Relaxed structures from a DFT study of an O vacancy near the interface of Al2O3 on GaN(0001)

They can include metastable forms and reference structures, such as a clean host or a free molecule. Learned potentials proposed many of the starting structures, and made any amorphous part.

A reaction's end (Al52Ga75H6N75O78), relaxed in HSE06:
286
Lattice="11.4785 0 0 -0.4415 11.47 0 -0.3313 -0.3754 23.6772" pbc="T T T"
N 7.855 5.488 0.047
N 0.787 10.076 0.048
N 8.734 2.448 0.125
N 2.523 3.991 0.055
N 10.949 4.769 0.126
N 6.531 0.162 0.242
N 0.329 1.677 0.199
N 4.746 6.256 0.182
N 6.956 8.549 0.161
N 3.899 9.353 0.193
N 1.678 7.05 0.262
N 10.034 7.825 0.306
N 9.146 10.889 0.279
Ga 5.151 1.473 0.674
Ga 2.153 2.187 0.694
Ga 7.344 3.73 0.678
Ga 4.303 4.455 0.745
Ga 2.539 10.615 0.749
Ga 10.469 2.998 0.78
Ga 1.224 5.226 0.793
Ga 9.572 5.991 0.805
Ga 6.553 6.743 0.778
Ga 3.475 7.562 0.825
Ga 0.335 8.343 0.841
Ga 5.66 9.819 0.834
Ga 10.957 11.328 0.802
Ga 8.291 0.723 0.859
Ga 8.677 9.083 0.889
N 5.176 1.434 2.667
N 2.105 2.194 2.67
N 10.493 2.964 2.73
N 7.387 3.722 2.68
N 4.298 4.481 2.712
N 1.222 5.252 2.74
N 6.525 6.78 2.738
N 2.532 10.614 2.712
N 10.944 11.366 2.745
N 8.279 0.685 2.785
N 9.604 6.006 2.756
N 3.43 7.555 2.761
N 0.345 8.321 2.775
N 8.714 9.086 2.812
N 5.64 9.848 2.769
Ga 3.423 0.929 3.343
Ga 5.631 3.208 3.334
Ga 6.498 0.178 3.372
Ga 0.347 1.69 3.36
Ga 8.716 2.478 3.376
Ga 2.541 3.967 3.36
Ga 10.935 4.742 3.387
Ga 7.833 5.49 3.365
Ga 4.756 6.263 3.359
Ga 1.665 7.033 3.393
Ga 10.048 7.795 3.392
Ga 6.948 8.561 3.41
Ga 3.861 9.349 3.376
Ga 0.787 10.103 3.403
Ga 9.169 10.878 3.405
N 6.508 0.174 5.321
N 3.415 0.928 5.304
N 0.337 1.685 5.319
N 8.728 2.463 5.334
N 5.634 3.216 5.297
N 2.531 3.974 5.321
N 10.933 4.742 5.341
N 7.838 5.508 5.319
N 4.751 6.281 5.314
N 1.654 7.032 5.341
N 10.05 7.799 5.343
N 3.858 9.348 5.327
N 0.773 10.096 5.346
N 6.955 8.58 5.353
N 9.171 10.874 5.352
Ga 4.307 4.491 5.927
Ga 11.379 -0.093 5.99
Ga 8.275 0.674 5.97
Ga 5.177 1.44 5.95
Ga 2.094 2.192 5.973
Ga 10.497 2.957 5.978
Ga 7.395 3.731 5.96
Ga 1.214 5.252 5.986
Ga 9.6 6.015 5.969
Ga 6.521 6.788 5.955
Ga 3.423 7.557 5.95
Ga 0.333 8.31 5.986
Ga 8.733 9.083 5.979
Ga 5.625 9.864 5.965
Ga 2.534 10.62 5.972
N -0.091 -0.105 7.943
N 8.276 0.665 7.925
N 5.165 1.445 7.898
N 2.086 2.191 7.936
N 10.504 2.949 7.939
N 7.401 3.735 7.914
N 4.307 4.503 7.872
N 9.595 6.012 7.92
N 6.532 6.809 7.901
N 3.416 7.565 7.899
N 0.334 8.302 7.939
N 8.748 9.084 7.929
N 5.62 9.88 7.913
N 2.52 10.619 7.919
N 1.204 5.253 7.956
Ga 8.727 2.447 8.547
Ga 5.622 3.225 8.513
Ga 2.561 3.976 8.531
Ga 4.759 6.294 8.489
Ga 6.961 8.613 8.527
Ga 3.853 9.355 8.537
Ga 6.496 0.199 8.573
Ga 3.416 0.918 8.574
Ga 0.329 1.661 8.614
Ga 10.894 4.744 8.583
Ga 7.832 5.525 8.568
Ga 1.667 7.047 8.571
Ga 10.05 7.781 8.584
Ga 0.775 10.075 8.603
Ga 9.178 10.872 8.579
N 5.618 3.244 10.447
N 4.773 6.317 10.41
N 6.462 0.258 10.529
N 3.392 0.909 10.531
N 8.734 2.454 10.486
N 2.592 3.976 10.489
N 7.803 5.534 10.535
N 10.049 7.751 10.535
N 6.965 8.672 10.461
N 3.84 9.369 10.473
N 9.197 10.882 10.526
N 0.321 1.626 10.605
N 10.868 4.745 10.563
N 1.691 7.021 10.554
N 0.783 10.011 10.564
Ga 1.217 5.212 11.009
Ga 2.104 2.201 11.132
Ga 10.47 2.93 11.148
Ga 7.384 3.717 11.052
Ga 4.368 4.558 11.067
Ga 6.496 6.873 11.084
Ga 3.482 7.584 11.082
Ga 8.754 9.105 11.095
Ga 5.604 9.928 11.088
Ga 8.267 0.671 11.183
Ga 5.111 1.527 11.192
Ga 0.323 8.227 11.236
Ga 2.52 10.593 11.197
Ga 9.526 6.026 11.29
Ga -0.527 11.26 11.283
H 8.312 0.621 12.723
O 7.322 3.357 12.875
O 4.802 4.801 12.904
O 1.128 5.012 12.85
O 6.567 7.393 12.85
O 3.889 7.514 12.881
O 9.053 8.955 12.924
O 5.27 10.022 12.897
O 4.682 2.023 12.983
O 1.867 2.409 12.961
O 10.437 3.02 13.096
O 0.209 7.821 13.118
O -0.278 10.692 13.083
O 2.513 10.779 13.074
O 9.045 6.147 13.161
Al 0.613 3.519 13.747
Al 8.123 7.671 13.679
Al 5.634 3.348 13.761
Al 5.272 8.423 13.819
Al 8.753 2.947 13.903
Al 4.061 6.08 13.906
Al 0.896 6.398 13.921
Al 4.092 10.921 14.01
Al 10.541 9.178 14.066
Al 3.029 2.337 14.331
Al 1.098 11.043 14.274
O 8.71 1.371 14.755
O 2.473 6.236 14.757
O -0.208 5.373 14.913
Al 9.416 5.785 14.947
O 6.953 8.651 14.852
O 5.623 0.462 14.983
O 4.173 3.614 14.987
O 4.21 9.422 15.003
O 3.214 0.696 15.091
O 5.083 6.874 15.079
O 9.595 7.675 15.121
O 0.499 0.738 15.215
O 6.703 2.993 15.223
O 8.977 4.095 15.168
O 0.657 9.482 15.181
O 9.455 10.3 15.203
O 1.49 3.084 15.258
Al 10.21 0.553 15.375
Al 7.077 1.191 15.579
O 7.557 6.005 15.758
Al 7.972 9.681 15.906
Al 6.489 7.377 16.147
Al 7.459 4.267 16.284
Al 4.565 0.829 16.481
Al 2.66 6.739 16.472
O 7.31 11.138 16.546
Al 0.724 2.119 16.623
H 1.162 11.203 16.637
Al 4.291 3.971 16.72
Al 0.029 5.332 16.688
Al 3.933 9.06 16.681
O 10.408 1.658 16.759
O 0.895 6.923 16.822
H 1.848 11 16.828
Al 0.863 8.863 16.852
O 9.847 5.902 16.996
Al 9.521 7.654 17.055
O 7.916 8.358 17.103
O 6.168 1.438 17.199
O 3.808 2.347 17.269
O 5.892 4.501 17.362
O 3.174 5.261 17.384
O 5.328 8.066 17.375
O 3.971 10.722 17.449
O 0.28 3.781 17.472
O 10.659 8.94 17.451
O 8.526 3.87 17.749
Al 9.501 2.462 18.002
Al 7.148 0.345 18.061
O 1.496 1.487 18.205
O 1.522 9.678 18.46
O 8.515 1.164 18.716
Al 9.072 5.37 18.713
Al 3.284 2.293 18.965
O 9.648 7.218 19.048
Al 5.071 7.665 19.073
Al 10.269 9.327 19.144
Al 1.558 -0.067 19.163
Al 5.884 4.614 19.185
O 5.913 10.784 19.242
Al 0.354 3.489 19.335
Al 4.097 10.617 19.344
O -0.616 11.044 19.269
O 10.555 2.251 19.422
O 2.186 3.686 19.412
Al 2.922 5.334 19.365
O 4.645 5.994 19.411
O 3.73 8.781 19.437
O 8.695 10.146 19.426
O 10.704 4.964 19.459
O 1.618 6.611 19.465
O 3.378 0.546 19.559
Al 9.887 0.533 19.678
O 4.828 3.234 19.672
O 7.528 5.184 19.706
Al 1.92 8.396 19.689
Al -0.245 6.665 19.87
Al 7.114 9.684 19.879
O 6.488 8.098 19.956
O 0.077 8.487 20.125
O 1.583 -0.33 21.117
O 0.528 3.61 21.294
O 3.045 5.148 21.312
O 3.968 10.599 21.319
O 9.343 0.652 21.408
O 6.735 2.069 21.356
O 3.401 2.249 21.53
Al 5.239 2.921 21.545
O 5.799 4.756 21.541
O 2.027 8.608 21.495
O 8.953 3.846 21.59
O 10.752 6.301 21.589
O 7.228 9.762 21.649
Al 3.152 0.425 21.676
Al 7.591 5.121 21.654
O 8.003 6.912 21.738
Al 2.238 3.632 21.822
O 4.825 7.628 21.754
O 10.014 9.259 21.768
Al 0.468 9.569 21.784
Al 8.341 2.133 21.921
Al 10.603 4.494 21.917
Al 6.621 8.067 21.901
Al 4.479 5.881 22
Al 3.655 8.985 22.015
Al 8.757 10.485 22.133
Al 9.605 7.522 22.162
H 6.24 -0.246 22.9
H -0.032 1.285 22.858
H 1.349 6.707 22.921
N 3.083 0.496 23.651
N 5.252 2.852 23.652

A reaction's end (Al52Ga75H6N75O78), relaxed in HSE06:
286
Lattice="11.4785 0 0 -0.4415 11.47 0 -0.3313 -0.3754 23.6772" pbc="T T T"
N 7.846 5.485 0.046
N 0.781 10.068 0.041
N 8.726 2.444 0.12
N 2.514 3.986 0.051
N 10.937 4.769 0.14
N 6.524 0.157 0.239
N 0.321 1.673 0.198
N 4.736 6.249 0.187
N 6.946 8.544 0.157
N 3.889 9.347 0.193
N 1.67 7.045 0.261
N 10.024 7.822 0.303
N 9.142 10.882 0.271
Ga 5.143 1.468 0.671
Ga 2.146 2.183 0.693
Ga 7.338 3.726 0.678
Ga 4.293 4.448 0.746
Ga 2.531 10.61 0.747
Ga 10.461 2.993 0.781
Ga 1.218 5.22 0.795
Ga 9.559 5.992 0.81
Ga 6.544 6.74 0.779
Ga 3.466 7.558 0.828
Ga 0.326 8.339 0.838
Ga 5.652 9.814 0.832
Ga 10.952 11.322 0.796
Ga 8.285 0.717 0.853
Ga 8.667 9.08 0.885
N 5.172 1.43 2.665
N 2.1 2.191 2.67
N 10.488 2.96 2.729
N 7.383 3.718 2.679
N 4.293 4.476 2.713
N 1.218 5.248 2.741
N 6.519 6.776 2.739
N 2.528 10.609 2.712
N 10.94 11.361 2.74
N 8.275 0.681 2.78
N 9.598 6.004 2.76
N 3.425 7.55 2.763
N 0.34 8.316 2.772
N 8.709 9.082 2.809
N 5.635 9.843 2.768
Ga 3.419 0.925 3.341
Ga 5.627 3.203 3.333
Ga 6.494 0.174 3.369
Ga 0.343 1.685 3.358
Ga 8.712 2.473 3.374
Ga 2.537 3.963 3.362
Ga 10.931 4.739 3.387
Ga 7.827 5.487 3.367
Ga 4.751 6.258 3.359
Ga 1.66 7.029 3.394
Ga 10.043 7.793 3.392
Ga 6.943 8.557 3.41
Ga 3.856 9.344 3.376
Ga 0.782 10.099 3.401
Ga 9.166 10.874 3.401
N 6.506 0.17 5.319
N 3.413 0.924 5.303
N 0.336 1.682 5.318
N 8.726 2.459 5.332
N 5.633 3.212 5.297
N 2.53 3.971 5.322
N 10.932 4.738 5.341
N 7.837 5.504 5.321
N 4.749 6.276 5.315
N 1.654 7.028 5.343
N 10.049 7.795 5.343
N 3.857 9.343 5.327
N 0.772 10.092 5.345
N 9.17 10.87 5.349
N 6.954 8.575 5.352
Ga 5.176 1.436 5.949
Ga 4.306 4.487 5.93
Ga 8.275 0.671 5.966
Ga 2.094 2.188 5.973
Ga 10.496 2.953 5.977
Ga 7.394 3.726 5.96
Ga 1.214 5.248 5.988
Ga 9.6 6.011 5.969
Ga 6.519 6.783 5.957
Ga 3.422 7.552 5.953
Ga 0.333 8.306 5.986
Ga 8.733 9.079 5.977
Ga 5.624 9.859 5.963
Ga 2.533 10.616 5.971
Ga 10.937 11.373 5.988
N -0.087 -0.108 7.941
N 8.279 0.663 7.92
N 5.166 1.441 7.897
N 2.088 2.189 7.936
N 10.506 2.947 7.938
N 7.402 3.73 7.914
N 4.308 4.5 7.876
N 9.599 6.008 7.921
N 6.533 6.804 7.903
N 3.42 7.56 7.903
N 0.338 8.297 7.939
N 8.752 9.079 7.927
N 5.623 9.875 7.912
N 2.523 10.614 7.918
N 1.208 5.249 7.959
Ga 8.729 2.444 8.545
Ga 5.623 3.221 8.515
Ga 2.563 3.972 8.538
Ga 4.761 6.289 8.495
Ga 6.965 8.608 8.523
Ga 3.854 9.351 8.537
Ga 6.499 0.196 8.566
Ga 3.416 0.914 8.573
Ga 0.332 1.66 8.611
Ga 10.899 4.74 8.585
Ga 7.835 5.52 8.566
Ga 1.671 7.043 8.577
Ga 10.056 7.777 8.583
Ga 0.778 10.071 8.603
Ga 9.181 10.87 8.572
N 5.62 3.241 10.449
N 4.78 6.31 10.421
N 6.469 0.254 10.519
N 3.393 0.904 10.528
N 8.739 2.451 10.485
N 2.597 3.972 10.499
N 7.811 5.528 10.534
N 10.06 7.747 10.535
N 6.973 8.666 10.458
N 3.845 9.365 10.475
N 9.202 10.881 10.515
N 0.326 1.63 10.6
N 10.877 4.742 10.567
N 1.7 7.017 10.562
N 0.788 10.008 10.563
Ga 1.224 5.21 11.021
Ga 2.109 2.195 11.14
Ga 10.473 2.928 11.149
Ga 7.387 3.711 11.052
Ga 4.371 4.551 11.079
Ga 6.508 6.868 11.083
Ga 3.491 7.582 11.09
Ga 8.764 9.105 11.083
Ga 5.613 9.926 11.076
Ga 8.272 0.666 11.179
Ga 5.117 1.516 11.185
Ga 0.333 8.225 11.244
Ga 2.523 10.59 11.201
Ga 9.534 6.021 11.285
Ga -0.523 11.267 11.271
H 8.317 0.611 12.718
O 7.319 3.35 12.874
O 4.794 4.784 12.929
O 1.143 5.014 12.867
O 6.59 7.38 12.852
O 3.913 7.519 12.892
O 9.071 8.96 12.911
O 5.295 10.021 12.886
O 4.694 1.988 12.974
O 1.865 2.392 12.973
O 10.436 3.023 13.098
O 0.24 7.832 13.131
O -0.277 10.735 13.065
O 2.525 10.772 13.08
O 9.062 6.143 13.155
Al 8.153 7.674 13.675
Al 5.627 3.317 13.763
Al 0.613 3.515 13.754
Al 5.317 8.423 13.813
Al 8.747 2.947 13.904
Al 4.095 6.093 13.915
Al 0.911 6.401 13.939
Al 4.108 10.898 13.995
Al 10.538 9.233 14.052
Al 1.098 11.087 14.288
Al 2.997 2.306 14.37
O 8.691 1.373 14.752
O 2.508 6.225 14.783
O 6.98 8.65 14.839
O -0.198 5.371 14.925
Al 9.427 5.783 14.937
O 5.585 0.476 14.991
O 4.183 3.533 15.004
O 4.292 9.412 15.003
O 3.143 0.648 15.136
O 5.102 6.869 15.108
O 9.605 7.669 15.108
O 0.475 0.763 15.212
O 6.709 3 15.223
O 8.986 4.097 15.168
O 0.557 9.573 15.168
O 9.425 10.317 15.185
O 1.484 3.086 15.27
Al 10.193 0.564 15.371
Al 7.059 1.194 15.584
O 7.572 6.009 15.773
Al 7.964 9.695 15.909
Al 6.517 7.396 16.149
Al 7.473 4.269 16.288
H 2.418 8.87 16.274
Al 4.543 0.8 16.495
Al 2.641 6.46 16.533
O 7.283 11.139 16.55
Al 0.718 2.072 16.614
Al 4.349 3.857 16.737
Al 0.014 5.312 16.706
Al 4.002 9.141 16.687
O 10.388 1.652 16.763
O 0.937 6.895 16.818
Al 0.851 8.937 16.805
O 9.854 5.911 17.007
Al 9.535 7.66 17.021
O 7.944 8.366 17.093
O 6.168 1.449 17.197
O 3.816 2.275 17.291
O 5.91 4.479 17.366
O 3.141 5.017 17.416
O 5.415 8.197 17.364
O 10.666 8.93 17.443
O 0.271 3.759 17.493
H 3.374 7.494 17.462
O 3.996 10.744 17.486
O 8.54 3.879 17.754
Al 9.507 2.466 18.012
Al 7.142 0.359 18.07
O 1.525 1.383 18.114
O 1.523 9.708 18.404
O 8.514 1.172 18.722
Al 9.063 5.389 18.718
Al 3.269 2.263 18.969
Al 5.048 7.68 19.024
Al 1.55 -0.097 19.139
O 9.65 7.235 19.065
Al 10.249 9.297 19.141
Al 5.875 4.624 19.189
O 5.918 10.809 19.269
O -0.625 11.017 19.278
O 10.571 2.231 19.426
Al 0.321 3.506 19.365
Al 2.929 5.275 19.38
O 4.632 6.001 19.36
O 3.726 8.81 19.434
O 8.681 10.138 19.412
Al 4.109 10.634 19.378
O 2.151 3.617 19.468
O 10.69 4.973 19.461
O 1.625 6.584 19.461
O 3.372 0.543 19.595
Al 9.883 0.516 19.673
O 4.796 3.254 19.667
O 7.521 5.191 19.705
Al 1.92 8.395 19.656
Al -0.237 6.665 19.875
O 6.455 8.095 19.949
Al 7.103 9.674 19.872
O 0.095 8.485 20.1
O 1.138 11.129 21.114
O 6.726 2.085 21.345
O 0.502 3.623 21.315
O 3.051 5.129 21.304
O 3.973 10.597 21.338
O 9.331 0.644 21.403
O 3.405 2.243 21.549
Al 5.225 2.924 21.549
O 5.787 4.763 21.53
O 2.027 8.6 21.476
O 8.945 3.848 21.591
O 10.75 6.305 21.594
O 7.229 9.746 21.643
Al 3.145 0.42 21.674
Al 7.581 5.119 21.653
O 7.992 6.909 21.734
O 10.013 9.249 21.749
Al 2.225 3.617 21.811
O 4.811 7.618 21.758
Al 0.47 9.56 21.772
Al 8.332 2.13 21.914
Al 10.586 4.504 21.94
Al 6.606 8.06 21.892
Al 4.468 5.878 22.01
Al 3.647 8.977 22.014
Al 8.754 10.476 22.124
Al 9.594 7.52 22.158
H 6.229 -0.255 22.898
H -0.04 1.283 22.857
H 1.341 6.702 22.921
N 3.075 0.49 23.653
N 5.247 2.85 23.653
